Relaxed surfaces of La3Ni2Sn3 (Cmcm)

Miller indices refer to the conventional cell with roughly a = 4.5 Å, b = 11.1 Å, c = 15.3 Å. A slab's termination, or an adsorbate's site, needn't be the most stable one. Unless it was free, the lattice is the bulk crystal's, which may come from another functional.

A (010) slab (12 La, 8 Ni and 12 Sn atoms), relaxed in PBEsol:
32
Lattice="4.5348 0 0 0 15.3464 0 0 0 24.9393" pbc="T T F"
La 0 1.55 7.974
La 0 6.123 7.974
La 2.267 11.51 8.363
Sn 2.267 8.309 8.497
Sn 2.267 14.71 8.497
Sn 2.267 3.837 8.613
Ni 0 9.213 9.347
Ni 0 13.806 9.347
Ni 2.267 1.605 10.103
Ni 2.267 6.068 10.103
Sn 0 11.51 10.61
La 0 3.837 10.923
Sn 0 0.578 11.004
Sn 0 7.095 11.004
La 2.267 9.394 11.61
La 2.267 13.625 11.61
La 2.267 1.721 13.329
La 2.267 5.952 13.329
Sn 0 8.251 13.935
Sn 0 14.769 13.935
La 0 11.51 14.017
Sn 0 3.837 14.329
Ni 2.267 9.278 14.836
Ni 2.267 13.742 14.836
Ni 0 1.54 15.593
Ni 0 6.133 15.593
Sn 2.267 11.51 16.327
Sn 2.267 0.636 16.443
Sn 2.267 7.037 16.443
La 2.267 3.837 16.577
La 0 9.223 16.965
La 0 13.797 16.965

A (010) slab with La4Sn2 beyond the crystal's formula (28 La, 16 Ni and 26 Sn atoms), relaxed in PBEsol:
70
Lattice="4.5348 0 0 0 30.6928 0 0 0 30.4983" pbc="T T F"
Sn 0 26.753 7.97
La 2.267 28.872 8.885
La 2.267 24.691 8.982
La 2.267 1.739 10.652
La 2.267 6.213 10.713
La 2.267 16.841 10.909
La 2.267 21.233 10.854
Sn 0 30.15 10.941
Sn 0 23.51 11.098
La 0 26.838 11.102
La 0 11.542 11.218
Sn 0 3.955 11.346
Sn 0 8.362 11.301
Sn 0 14.707 11.447
Sn 0 19.054 11.594
Ni 2.267 29.117 11.84
Ni 2.267 24.543 11.939
Ni 2.267 9.256 12.149
Ni 2.267 13.807 12.252
Ni 0 1.623 12.705
Ni 0 6.131 12.876
Ni 0 21.397 12.925
Ni 0 16.875 13.115
Sn 2.267 26.849 13.321
Sn 2.267 11.506 13.471
Sn 2.267 0.582 13.618
La 2.267 3.84 13.631
Sn 2.267 7.116 13.768
Sn 2.267 22.441 13.807
La 2.267 19.179 13.878
Sn 2.267 15.889 13.974
La 0 29.048 14.108
La 0 24.683 14.227
La 0 9.391 14.443
La 0 13.595 14.542
La 0 1.752 15.956
La 0 5.955 16.055
La 0 21.357 16.272
La 0 16.991 16.39
Sn 2.267 30.151 16.525
La 2.267 26.86 16.621
Sn 2.267 8.231 16.73
Sn 2.267 23.598 16.692
La 2.267 11.506 16.867
Sn 2.267 14.764 16.88
Sn 2.267 3.841 17.028
Sn 2.267 19.19 17.177
Ni 0 29.164 17.383
Ni 0 9.215 17.622
Ni 0 24.642 17.573
Ni 0 13.723 17.793
Ni 2.267 1.54 18.247
Ni 2.267 6.091 18.349
Ni 2.267 21.497 18.559
Ni 2.267 16.923 18.658
Sn 0 26.985 18.904
Sn 0 0.639 19.052
Sn 0 6.984 19.197
Sn 0 11.391 19.153
La 0 3.804 19.28
La 0 19.202 19.396
Sn 0 22.529 19.401
Sn 0 15.889 19.558
La 2.267 24.806 19.645
La 2.267 29.198 19.589
La 2.267 9.133 19.785
La 2.267 13.607 19.846
La 2.267 21.349 21.516
La 2.267 17.167 21.613
Sn 0 19.286 22.529

A (010) slab with La2 beyond the crystal's formula (26 La, 16 Ni and 24 Sn atoms), relaxed in PBEsol:
66
Lattice="4.5348 0 0 0 30.6928 0 0 0 28.5295" pbc="T T F"
La 0 28.266 8.708
La 0 6.108 9.748
La 0 1.6 9.781
La 0 16.825 9.821
La 0 21.299 9.774
Sn 2.267 30.038 10.077
La 2.267 11.479 10.168
La 2.267 26.547 10.162
Sn 2.267 8.285 10.298
Sn 2.267 14.667 10.338
Sn 2.267 23.436 10.31
Sn 2.267 3.851 10.401
Sn 2.267 19.071 10.483
Ni 0 9.198 11.132
Ni 0 24.504 11.072
Ni 0 29.102 11.085
Ni 0 13.761 11.158
Ni 2.267 1.561 11.82
Ni 2.267 6.062 11.904
Ni 2.267 16.869 11.988
Ni 2.267 21.295 11.954
Sn 0 11.469 12.415
Sn 0 26.826 12.358
La 0 3.824 12.698
Sn 0 0.586 12.805
Sn 0 7.085 12.78
La 0 19.123 12.786
Sn 0 22.387 12.784
Sn 0 15.861 12.858
La 2.267 29.032 13.258
La 2.267 9.369 13.422
La 2.267 13.57 13.443
La 2.267 24.718 13.353
La 2.267 1.776 15.087
La 2.267 5.978 15.107
La 2.267 21.321 15.176
La 2.267 17.007 15.272
Sn 0 8.261 15.749
Sn 0 14.76 15.724
Sn 0 23.653 15.746
La 0 26.916 15.743
Sn 0 30.178 15.671
La 0 11.522 15.831
Sn 0 3.877 16.114
Sn 0 19.213 16.172
Ni 2.267 29.17 16.542
Ni 2.267 9.284 16.625
Ni 2.267 24.744 16.576
Ni 2.267 13.786 16.71
Ni 0 1.586 17.372
Ni 0 6.148 17.397
Ni 0 16.938 17.445
Ni 0 21.535 17.457
Sn 2.267 26.968 18.046
Sn 2.267 11.495 18.129
Sn 2.267 0.68 18.192
Sn 2.267 7.061 18.232
Sn 2.267 22.604 18.22
La 2.267 3.867 18.361
La 2.267 19.492 18.368
Sn 2.267 16.001 18.453
La 0 13.746 18.749
La 0 29.214 18.709
La 0 9.238 18.781
La 0 24.741 18.756
La 0 17.773 19.822

A (010) slab with La4 beyond the crystal's formula (28 La, 16 Ni and 24 Sn atoms), relaxed in PBEsol:
68
Lattice="4.5348 0 0 0 30.6928 0 0 0 28.5295" pbc="T T F"
La 0 24.856 8.34
La 0 28.757 8.253
La 0 1.722 9.679
La 0 6.203 9.728
La 0 16.843 9.9
La 0 21.253 9.854
La 2.267 26.838 10.039
Sn 2.267 30.174 10.041
La 2.267 11.538 10.223
Sn 2.267 23.486 10.168
Sn 2.267 8.355 10.309
Sn 2.267 3.946 10.363
Sn 2.267 14.709 10.428
Sn 2.267 19.062 10.586
Ni 0 29.131 10.901
Ni 0 24.534 10.994
Ni 0 9.248 11.161
Ni 0 13.806 11.249
Ni 2.267 1.64 11.768
Ni 2.267 6.122 11.891
Ni 2.267 21.37 11.967
Ni 2.267 16.886 12.105
Sn 0 26.85 12.289
Sn 0 11.503 12.472
Sn 0 0.578 12.674
La 0 3.836 12.652
Sn 0 7.11 12.782
Sn 0 22.44 12.835
La 0 19.185 12.867
Sn 0 15.903 12.961
La 2.267 29.025 13.168
La 2.267 24.701 13.257
La 2.267 9.389 13.449
La 2.267 13.603 13.524
La 2.267 1.743 15.005
La 2.267 5.958 15.08
La 2.267 21.338 15.273
La 2.267 17.014 15.361
Sn 0 30.136 15.568
Sn 0 8.237 15.747
Sn 0 23.6 15.695
La 0 26.854 15.663
La 0 11.511 15.877
Sn 0 14.769 15.855
Sn 0 3.843 16.057
Sn 0 19.189 16.241
Ni 2.267 29.154 16.425
Ni 2.267 9.224 16.639
Ni 2.267 24.669 16.563
Ni 2.267 13.706 16.762
Ni 0 1.54 17.28
Ni 0 6.099 17.368
Ni 0 21.505 17.535
Ni 0 16.909 17.628
Sn 2.267 26.978 17.943
Sn 2.267 0.638 18.101
Sn 2.267 6.991 18.22
Sn 2.267 11.4 18.166
La 2.267 3.808 18.307
Sn 2.267 22.553 18.362
Sn 2.267 15.866 18.488
La 2.267 19.201 18.49
La 0 29.196 18.629
La 0 24.786 18.675
La 0 9.143 18.802
La 0 13.625 18.851
La 0 21.183 20.189
La 0 17.282 20.276

A (010) slab with La5Ni2Sn beyond the crystal's formula (26 La, 16 Ni and 22 Sn atoms), relaxed in PBEsol:
64
Lattice="9.0697 0 0 0 15.3464 0 0 0 24.9393" pbc="T T F"
La 4.678 1.832 7.908
La 8.926 1.832 7.908
La 4.563 6.245 7.959
La 9.042 6.245 7.959
La 6.802 11.564 8.344
Sn 6.802 14.798 8.294
La 2.267 11.284 8.38
Sn 2.267 3.999 8.524
Sn 2.267 8.264 8.535
Sn 6.802 8.407 8.49
Sn 6.802 4.051 8.644
La 2.267 14.701 8.73
Ni 0.027 9.293 9.344
Ni 4.508 9.293 9.344
Ni 4.628 13.832 9.349
Ni 8.976 13.832 9.349
Ni 6.802 1.702 9.934
Ni 2.267 1.811 9.985
Ni 2.267 6.122 10.15
Ni 6.802 6.216 10.132
Sn 0.011 11.575 10.625
Sn 4.524 11.575 10.625
Sn 0.007 0.633 10.87
Sn 4.528 0.633 10.87
La 0.019 3.855 10.916
La 4.516 3.855 10.916
Sn 0.002 7.143 11.03
Sn 4.532 7.143 11.03
La 2.267 9.447 11.642
La 6.802 9.442 11.606
La 6.802 13.745 11.599
La 2.267 13.618 11.852
La 2.267 1.728 13.087
La 6.802 1.602 13.34
La 2.267 5.9 13.297
La 6.802 5.904 13.333
Sn 0.002 8.204 13.91
Sn 4.532 8.204 13.91
La 0.019 11.492 14.023
La 4.516 11.492 14.023
Sn 0.007 14.713 14.069
Sn 4.528 14.713 14.069
Sn 0.011 3.771 14.314
Sn 4.524 3.771 14.314
Ni 6.802 9.131 14.807
Ni 2.267 9.224 14.79
Ni 2.267 13.535 14.955
Ni 6.802 13.645 15.005
Ni 4.628 1.515 15.59
Ni 8.976 1.515 15.59
Ni 0.027 6.053 15.595
Ni 4.508 6.053 15.595
La 2.267 0.646 16.209
Sn 6.802 11.295 16.295
Sn 6.802 6.94 16.45
Sn 2.267 7.083 16.405
Sn 2.267 11.348 16.415
Sn 6.802 0.548 16.645
La 6.802 3.783 16.595
La 2.267 4.063 16.559
La 4.563 9.101 16.98
La 9.042 9.101 16.98
La 4.678 13.515 17.032
La 8.926 13.515 17.032

A (010) slab with La4Sn2 beyond the crystal's formula (16 La, 8 Ni and 14 Sn atoms), relaxed in PBEsol:
38
Lattice="4.5348 0 0 0 15.3464 0 0 0 30.4983" pbc="T T F"
Sn 0 11.51 8.045
La 2.267 9.428 9
La 2.267 13.591 9
La 2.267 1.683 10.81
La 2.267 5.99 10.81
Sn 0 8.228 11.115
Sn 0 14.792 11.115
La 0 11.51 11.189
Sn 0 3.837 11.544
Ni 2.267 9.237 11.965
Ni 2.267 13.783 11.965
Ni 0 1.553 12.92
Ni 0 6.12 12.92
Sn 2.267 11.51 13.399
Sn 2.267 0.56 13.803
La 2.267 3.837 13.808
Sn 2.267 7.113 13.803
La 0 9.346 14.278
La 0 13.674 14.278
La 0 1.672 16.22
La 0 6.001 16.22
Sn 2.267 8.233 16.696
La 2.267 11.51 16.69
Sn 2.267 14.786 16.696
Sn 2.267 3.837 17.099
Ni 0 9.226 17.579
Ni 0 13.794 17.579
Ni 2.267 1.564 18.533
Ni 2.267 6.109 18.533
Sn 0 11.51 18.955
La 0 3.837 19.309
Sn 0 0.555 19.383
Sn 0 7.119 19.383
La 2.267 9.356 19.688
La 2.267 13.663 19.688
La 2.267 1.755 21.499
La 2.267 5.918 21.499
Sn 0 3.837 22.453

A (010) slab with La6Sn2 beyond the crystal's formula (30 La, 16 Ni and 26 Sn atoms), relaxed in PBEsol:
72
Lattice="4.5348 0 0 0 30.6928 0 0 0 30.4983" pbc="T T F"
Sn 0 26.843 8.016
La 2.267 24.77 8.99
La 2.267 28.939 8.966
La 2.267 10.118 9.722
La 2.267 1.734 10.753
La 2.267 6.118 10.803
La 2.267 16.98 10.794
La 2.267 21.322 10.825
Sn 0 30.172 11.049
Sn 0 8.349 11.1
Sn 0 23.579 11.102
La 0 11.808 11.18
La 0 26.878 11.157
Sn 0 14.898 11.362
Sn 0 3.915 11.457
Sn 0 19.15 11.545
Ni 2.267 29.149 11.928
Ni 2.267 24.59 11.961
Ni 2.267 9.26 12.095
Ni 2.267 13.827 12.082
Ni 0 1.616 12.836
Ni 0 6.167 12.882
Ni 0 21.459 12.904
Ni 0 16.979 13.066
Sn 2.267 11.524 13.373
Sn 2.267 26.876 13.371
Sn 2.267 0.607 13.742
La 2.267 3.865 13.724
Sn 2.267 7.102 13.842
Sn 2.267 15.913 13.84
La 2.267 19.209 13.832
Sn 2.267 22.47 13.801
La 0 29.061 14.208
La 0 9.349 14.285
La 0 24.7 14.257
La 0 13.607 14.4
La 0 1.739 16.098
La 0 5.997 16.214
La 0 21.339 16.241
La 0 16.979 16.29
Sn 2.267 8.244 16.656
Sn 2.267 23.569 16.698
La 2.267 26.83 16.667
Sn 2.267 30.126 16.658
La 2.267 11.481 16.774
Sn 2.267 14.739 16.756
Sn 2.267 3.822 17.125
Sn 2.267 19.163 17.127
Ni 0 29.06 17.433
Ni 0 9.179 17.616
Ni 0 24.58 17.594
Ni 0 13.73 17.662
Ni 2.267 1.519 18.416
Ni 2.267 6.087 18.403
Ni 2.267 21.449 18.537
Ni 2.267 16.89 18.57
Sn 0 11.432 19.042
Sn 0 26.89 18.953
Sn 0 0.448 19.137
La 0 3.538 19.319
La 0 19.161 19.342
Sn 0 6.997 19.398
Sn 0 15.867 19.449
Sn 0 22.46 19.396
La 2.267 9.229 19.696
La 2.267 13.612 19.746
La 2.267 24.717 19.674
La 2.267 29.059 19.704
La 2.267 5.228 20.776
La 2.267 17.1 21.532
La 2.267 21.269 21.508
Sn 0 19.196 22.482

A (010) slab with La8Sn2 beyond the crystal's formula (32 La, 16 Ni and 26 Sn atoms), relaxed in PBEsol:
74
Lattice="9.0697 0 0 0 15.3464 0 0 0 30.4983" pbc="T T F"
Sn 0 11.51 8.009
La 2.253 9.504 9.17
La 6.817 9.504 9.17
La 2.253 13.515 9.17
La 6.817 13.515 9.17
La 2.263 1.679 10.808
La 6.807 1.679 10.808
La 2.263 5.994 10.808
La 6.807 5.994 10.808
Sn 0 8.212 11.144
Sn 4.535 8.216 11.141
La 4.535 11.51 11.13
Sn 0 14.808 11.144
Sn 4.535 14.804 11.141
La 0 11.51 11.166
Sn 0 3.837 11.548
Sn 4.535 3.837 11.531
Ni 2.273 9.246 11.954
Ni 6.797 9.246 11.954
Ni 2.273 13.774 11.954
Ni 6.797 13.774 11.954
Ni 0 1.561 12.931
Ni 4.535 1.567 12.939
Ni 0 6.113 12.931
Ni 4.535 6.106 12.939
Sn 2.287 11.51 13.37
Sn 6.782 11.51 13.37
Sn 2.266 0.563 13.813
Sn 6.804 0.563 13.813
La 2.276 3.837 13.805
La 6.793 3.837 13.805
Sn 2.266 7.111 13.813
Sn 6.804 7.111 13.813
La 4.535 9.348 14.279
La 0 9.353 14.282
La 0 13.667 14.282
La 4.535 13.672 14.279
La 0 1.68 16.216
La 4.535 1.674 16.219
La 0 5.994 16.216
La 4.535 5.999 16.219
Sn 2.266 8.236 16.685
Sn 6.804 8.236 16.685
La 2.276 11.51 16.694
La 6.793 11.51 16.694
Sn 2.266 14.784 16.685
Sn 6.804 14.784 16.685
Sn 2.287 3.837 17.129
Sn 6.782 3.837 17.129
Ni 0 9.234 17.567
Ni 4.535 9.24 17.559
Ni 0 13.786 17.567
Ni 4.535 13.779 17.559
Ni 2.273 1.573 18.545
Ni 6.797 1.573 18.545
Ni 2.273 6.1 18.545
Ni 6.797 6.1 18.545
Sn 0 11.51 18.951
Sn 4.535 11.51 18.967
La 0 3.837 19.333
Sn 0 0.539 19.354
Sn 4.535 0.543 19.357
La 4.535 3.837 19.368
Sn 0 7.135 19.354
Sn 4.535 7.13 19.357
La 2.263 9.353 19.69
La 6.807 9.353 19.69
La 2.263 13.667 19.69
La 6.807 13.667 19.69
La 2.253 1.831 21.328
La 6.817 1.831 21.328
La 2.253 5.842 21.328
La 6.817 5.842 21.328
Sn 0 3.837 22.489
